Relaxed structures from a DFT study of WF6 adsorbed on Si-terminated tetragonal WSi2(112)

They can include metastable forms and reference structures, such as a clean host or a free molecule. Learned potentials proposed many of the starting structures, and made any amorphous part.

A slab (F6Si60W25, net moment 1.2 μB), relaxed in rev-vdW-DF2 with the first 48 atoms held:
91
Lattice="12.8777 0 0 -3.2607 9.6582 0 0 0 25" pbc="T T F"
Si 3.079 3.092 6
Si 9.518 3.092 6
Si -0.154 6.311 6
Si 6.285 6.311 6
Si 3.051 9.531 6
Si 9.49 9.531 6
Si 5.51 2.3 6.67
Si 11.949 2.3 6.67
Si 2.276 5.519 6.67
Si 8.715 5.519 6.67
Si -0.957 8.739 6.67
Si 5.482 8.739 6.67
W 1.479 1.485 7.322
W 7.918 1.485 7.322
W 4.685 4.705 7.322
W 11.124 4.705 7.322
W 1.451 7.924 7.322
W 7.89 7.924 7.322
Si 3.887 0.671 7.973
Si 10.326 0.671 7.973
Si 0.654 3.89 7.973
Si 7.093 3.89 7.973
Si 3.86 7.109 7.973
Si 10.299 7.109 7.973
Si 3.085 3.098 8.643
Si 9.524 3.098 8.643
Si -0.148 6.317 8.643
Si 6.29 6.317 8.643
Si 3.057 9.537 8.643
Si 9.496 9.537 8.643
W 5.493 2.283 9.294
W 11.932 2.283 9.294
W 2.26 5.503 9.294
W 8.699 5.503 9.294
W -0.973 8.722 9.294
W 5.465 8.722 9.294
Si 1.462 1.468 9.946
Si 7.901 1.468 9.946
Si 4.668 4.688 9.946
Si 11.107 4.688 9.946
Si 1.435 7.907 9.946
Si 7.874 7.907 9.946
Si 3.893 0.676 10.616
Si 10.332 0.676 10.616
Si 0.66 3.896 10.616
Si 7.099 3.896 10.616
Si 3.866 7.115 10.616
Si 10.304 7.115 10.616
W 3.086 3.086 11.266
W 9.513 3.089 11.278
W -0.16 6.315 11.267
W 6.285 6.307 11.27
W 3.047 9.527 11.273
W 9.489 9.528 11.279
Si 11.937 2.301 11.849
Si 5.502 2.297 11.874
Si 2.28 5.522 11.856
Si 8.706 5.52 11.876
Si -0.965 8.737 11.873
Si 5.476 8.736 11.878
Si 1.44 7.894 12.748
Si 1.469 1.458 12.765
Si 7.902 1.45 12.76
Si 4.674 4.68 12.763
Si 11.111 4.668 12.762
Si 7.874 7.892 12.768
W 0.679 3.914 13.137
W 3.913 0.698 13.182
W 10.357 0.705 13.187
W 7.12 3.917 13.179
W 3.877 7.125 13.189
W 10.33 7.14 13.184
Si 9.528 3.035 13.899
Si 3.07 3.057 13.871
Si -0.145 6.245 13.874
Si 6.282 6.261 13.892
Si 3.053 9.475 13.895
Si 9.491 9.492 13.892
Si -0.671 2.224 14.399
Si 5.689 2.219 14.369
Si 2.387 5.426 14.423
Si 8.941 5.407 14.37
Si -0.749 8.634 14.365
Si 5.657 8.661 14.361
F -0.614 2.386 16.118
F 2.074 5.206 16.13
F 2.017 2.557 16.813
F -0.596 5.051 16.802
W 0.722 3.819 17.264
F -0.203 2.856 18.564
F 1.629 4.784 18.572

A slab (F6Si60W25, net moment 1.3 μB), relaxed in rev-vdW-DF2 with the first 48 atoms held:
91
Lattice="12.8777 0 0 -3.2607 9.6582 0 0 0 25" pbc="T T F"
Si 3.079 3.092 6
Si 9.518 3.092 6
Si -0.154 6.311 6
Si 6.285 6.311 6
Si 3.051 9.531 6
Si 9.49 9.531 6
Si 5.51 2.3 6.67
Si 11.949 2.3 6.67
Si 2.276 5.519 6.67
Si 8.715 5.519 6.67
Si -0.957 8.739 6.67
Si 5.482 8.739 6.67
W 1.479 1.485 7.322
W 7.918 1.485 7.322
W 4.685 4.705 7.322
W 11.124 4.705 7.322
W 1.451 7.924 7.322
W 7.89 7.924 7.322
Si 3.887 0.671 7.973
Si 10.326 0.671 7.973
Si 0.654 3.89 7.973
Si 7.093 3.89 7.973
Si 3.86 7.109 7.973
Si 10.299 7.109 7.973
Si 3.085 3.098 8.643
Si 9.524 3.098 8.643
Si -0.148 6.317 8.643
Si 6.29 6.317 8.643
Si 3.057 9.537 8.643
Si 9.496 9.537 8.643
W 5.493 2.283 9.294
W 11.932 2.283 9.294
W 2.26 5.503 9.294
W 8.699 5.503 9.294
W -0.973 8.722 9.294
W 5.465 8.722 9.294
Si 1.462 1.468 9.946
Si 7.901 1.468 9.946
Si 4.668 4.688 9.946
Si 11.107 4.688 9.946
Si 1.435 7.907 9.946
Si 7.874 7.907 9.946
Si 3.893 0.676 10.616
Si 10.332 0.676 10.616
Si 0.66 3.896 10.616
Si 7.099 3.896 10.616
Si 3.866 7.115 10.616
Si 10.304 7.115 10.616
W 3.077 3.089 11.272
W 9.514 3.092 11.281
W -0.154 6.305 11.267
W 6.283 6.31 11.266
W 3.051 9.528 11.281
W 9.488 9.527 11.264
Si 8.718 5.513 11.846
Si 5.498 2.294 11.871
Si 11.947 2.3 11.871
Si 2.261 5.522 11.874
Si -0.958 8.737 11.873
Si 5.471 8.745 11.853
Si 4.663 4.661 12.743
Si 7.882 7.9 12.749
Si 1.457 1.452 12.759
Si 7.915 1.454 12.767
Si 11.107 4.679 12.777
Si 1.431 7.89 12.777
W 3.914 0.698 13.183
W 10.354 0.69 13.179
W 0.68 3.917 13.185
W 7.118 3.923 13.174
W 3.895 7.141 13.18
W 10.315 7.13 13.17
Si 6.265 6.245 13.846
Si 3.08 3.031 13.894
Si 9.51 3.075 13.905
Si -0.157 6.271 13.887
Si 3.065 9.471 13.904
Si 9.489 9.487 13.886
Si 5.753 2.188 14.354
Si 12.064 2.254 14.357
Si 2.52 5.406 14.36
Si 8.782 5.543 14.409
Si 5.753 8.594 14.412
Si -0.834 8.684 14.363
F 8.465 5.708 16.122
F 5.85 8.375 16.146
F 8.459 8.322 16.762
F 5.893 5.799 17.017
W 7.202 7.079 17.348
F 8.21 6.176 18.63
F 6.327 8.087 18.647

A slab (F6Si60W25, net moment 1.3 μB), relaxed in rev-vdW-DF2 with the first 48 atoms held:
91
Lattice="12.8777 0 0 -3.2607 9.6582 0 0 0 25" pbc="T T F"
Si 3.079 3.092 6
Si 9.518 3.092 6
Si -0.154 6.311 6
Si 6.285 6.311 6
Si 3.051 9.531 6
Si 9.49 9.531 6
Si 5.51 2.3 6.67
Si 11.949 2.3 6.67
Si 2.276 5.519 6.67
Si 8.715 5.519 6.67
Si -0.957 8.739 6.67
Si 5.482 8.739 6.67
W 1.479 1.485 7.322
W 7.918 1.485 7.322
W 4.685 4.705 7.322
W 11.124 4.705 7.322
W 1.451 7.924 7.322
W 7.89 7.924 7.322
Si 3.887 0.671 7.973
Si 10.326 0.671 7.973
Si 0.654 3.89 7.973
Si 7.093 3.89 7.973
Si 3.86 7.109 7.973
Si 10.299 7.109 7.973
Si 3.085 3.098 8.643
Si 9.524 3.098 8.643
Si -0.148 6.317 8.643
Si 6.29 6.317 8.643
Si 3.057 9.537 8.643
Si 9.496 9.537 8.643
W 5.493 2.283 9.294
W 11.932 2.283 9.294
W 2.26 5.503 9.294
W 8.699 5.503 9.294
W -0.973 8.722 9.294
W 5.465 8.722 9.294
Si 1.462 1.468 9.946
Si 7.901 1.468 9.946
Si 4.668 4.688 9.946
Si 11.107 4.688 9.946
Si 1.435 7.907 9.946
Si 7.874 7.907 9.946
Si 3.893 0.676 10.616
Si 10.332 0.676 10.616
Si 0.66 3.896 10.616
Si 7.099 3.896 10.616
Si 3.866 7.115 10.616
Si 10.304 7.115 10.616
W 3.076 3.092 11.264
W 9.516 3.091 11.283
W -0.161 6.312 11.275
W 6.282 6.308 11.273
W 3.052 9.527 11.27
W 9.488 9.53 11.265
Si 11.941 2.305 11.847
Si -0.95 8.727 11.85
Si 5.509 2.297 11.874
Si 2.277 5.517 11.87
Si 8.716 5.508 11.873
Si 5.473 8.73 11.872
Si 1.454 1.475 12.749
Si 7.888 1.471 12.771
Si 4.656 4.686 12.761
Si 11.1 4.691 12.79
Si 1.42 7.908 12.777
Si 7.848 7.897 12.753
W 3.902 0.698 13.175
W 10.361 0.693 13.169
W 0.677 3.908 13.173
W 7.125 3.914 13.186
W 3.885 7.136 13.187
W 10.33 7.143 13.18
Si 9.432 9.508 13.844
Si 3.032 3.09 13.885
Si 9.516 3.085 13.906
Si -0.196 6.321 13.9
Si 6.245 6.309 13.894
Si 3.003 9.531 13.887
Si 11.997 2.339 14.408
Si 5.441 2.445 14.364
Si 2.212 5.645 14.358
Si 8.67 5.681 14.361
Si 5.44 8.902 14.367
Si -1.081 8.976 14.412
F 12.153 2.04 16.123
F -1.312 9.088 16.143
F 1.888 2.041 16.762
F 8.989 9.129 17.009
W 0.648 0.78 17.346
F -0.256 1.785 18.629
F -1.6 9.564 18.643
